Relaxed crystal structures

FePd5Si3 (Amm2), relaxed in r2SCAN:
{"group": "Amm2", "cell": {"a": 3.543, "b": 11.268, "c": 6.224}, "sites": [["Fe", "2a", 0, 0, 0.264], ["Pd", "4d", 0, 0.1302, 0.8712], ["Pd", "2b", 0.5, 0, 0.5925], ["Pd", "4e", 0.5, 0.307, 0.7146], ["Si", "4d", 0, 0.3348, 0.9932], ["Si", "2b", 0.5, 0, 0.0141]]}

CoPd5Si3 (Amm2), relaxed in r2SCAN:
{"group": "Amm2", "cell": {"a": 3.454, "b": 11.095, "c": 6.508}, "sites": [["Pd", "2a", 0, 0, 0.266], ["Pd", "4d", 0, 0.1291, 0.8554], ["Co", "2b", 0.5, 0, 0.6054], ["Pd", "4e", 0.5, 0.2993, 0.679], ["Si", "4d", 0, 0.3335, -0.0076], ["Si", "2b", 0.5, 0, 0.9907]]}

CoPd5Si3 (Amm2), relaxed in PBEsol:
{"group": "Amm2", "cell": {"a": 3.349, "b": 11.064, "c": 6.54}, "sites": [["Pd", "2a", 0, 0, 0.268], ["Pd", "4d", 0, 0.1327, 0.8631], ["Co", "2b", 0.5, 0, 0.6104], ["Pd", "4e", 0.5, 0.3016, 0.6882], ["Si", "4d", 0, 0.3387, 0.0023], ["Si", "2b", 0.5, 0, 0.9919]]}

CoPd7Si4 (P-62m), relaxed in r2SCAN:
{"group": "P-62m", "cell": {"a": 12.922, "c": 3.464}, "sites": [["Co", "3g", 0.3084, 0, 0.5], ["Pd", "3g", 0.8052, 0, 0.5], ["Pd", "6k", 0.3001, 0.498, 0.5], ["Pd", "3f", 0.1371, 0, 0], ["Pd", "3f", 0.6345, 0, 0], ["Pd", "6j", 0.1294, 0.4986, 0], ["Si", "1b", 0, 0, 0.5], ["Si", "3g", 0.5012, 0, 0.5], ["Si", "2c", "1/3", "2/3", 0], ["Si", "6j", 0.1654, 0.334, 0]]}

CoPd6PtSi4 (P-62m), relaxed in r2SCAN:
{"group": "P-62m", "cell": {"a": 12.873, "c": 3.512}, "sites": [["Co", "3g", 0.8088, 0, 0.5], ["Pd", "3g", 0.3042, 0, 0.5], ["Pd", "6k", 0.2994, 0.4952, 0.5], ["Pt", "3f", 0.1318, 0, 0], ["Pd", "3f", 0.6407, 0, 0], ["Pd", "6j", 0.1312, 0.5025, 0], ["Si", "1b", 0, 0, 0.5], ["Si", "3g", 0.5035, 0, 0.5], ["Si", "2c", "1/3", "2/3", 0], ["Si", "6j", 0.1642, 0.3332, 0]]}

CoNiPd6Si4 (P-62m), relaxed in r2SCAN:
{"group": "P-62m", "cell": {"a": 12.649, "c": 3.5}, "sites": [["Co", "3g", 0.8151, 0, 0.5], ["Pd", "3g", 0.2765, 0, 0.5], ["Pd", "6k", 0.3174, 0.5154, 0.5], ["Ni", "3f", 0.1168, 0, 0], ["Pd", "3f", 0.6295, 0, 0], ["Pd", "6j", 0.13, 0.481, 0], ["Si", "1b", 0, 0, 0.5], ["Si", "3g", 0.4882, 0, 0.5], ["Si", "2c", "1/3", "2/3", 0], ["Si", "6j", 0.163, 0.3107, 0]]}

Pd12GeSi5 (P-62m), relaxed in PBEsol:
{"group": "P-62m", "cell": {"a": 13, "c": 3.446}, "sites": [["Pd", "3g", 0.8043, 0, 0.5], ["Pd", "3g", 0.3032, 0, 0.5], ["Pd", "6k", 0.2976, 0.4898, 0.5], ["Pd", "3f", 0.1324, 0, 0], ["Pd", "3f", 0.6345, 0, 0], ["Pd", "6j", 0.1297, 0.4995, 0], ["Si", "1b", 0, 0, 0.5], ["Si", "3g", 0.5024, 0, 0.5], ["Ge", "2c", "1/3", "2/3", 0], ["Si", "6j", 0.1649, 0.3324, 0]]}

CoPd7Si4 (P-6), relaxed in r2SCAN:
{"group": "P-6", "cell": {"a": 12.899, "c": 3.485}, "sites": [["Co", "3k", 0.3184, 0.5319, 0.5], ["Pd", "3k", 0.4897, 0.3022, 0.5], ["Pd", "3k", 0.3046, 0.0053, 0.5], ["Pd", "3k", 0.7958, -0.0089, 0.5], ["Pd", "3j", 0.1348, 0.0068, 0], ["Pd", "3j", 0.6194, -0.0158, 0], ["Pd", "3j", 0.1339, 0.4952, 0], ["Pd", "3j", 0.5022, 0.1349, 0], ["Si", "1b", 0, 0, 0.5], ["Si", "3k", 0.5005, 0.5047, 0.5], ["Si", "1c", "1/3", "2/3", 0], ["Si", "1e", "2/3", "1/3", 0], ["Si", "3j", 0.1611, 0.3291, 0], ["Si", "3j", 0.3354, 0.1748, 0]]}
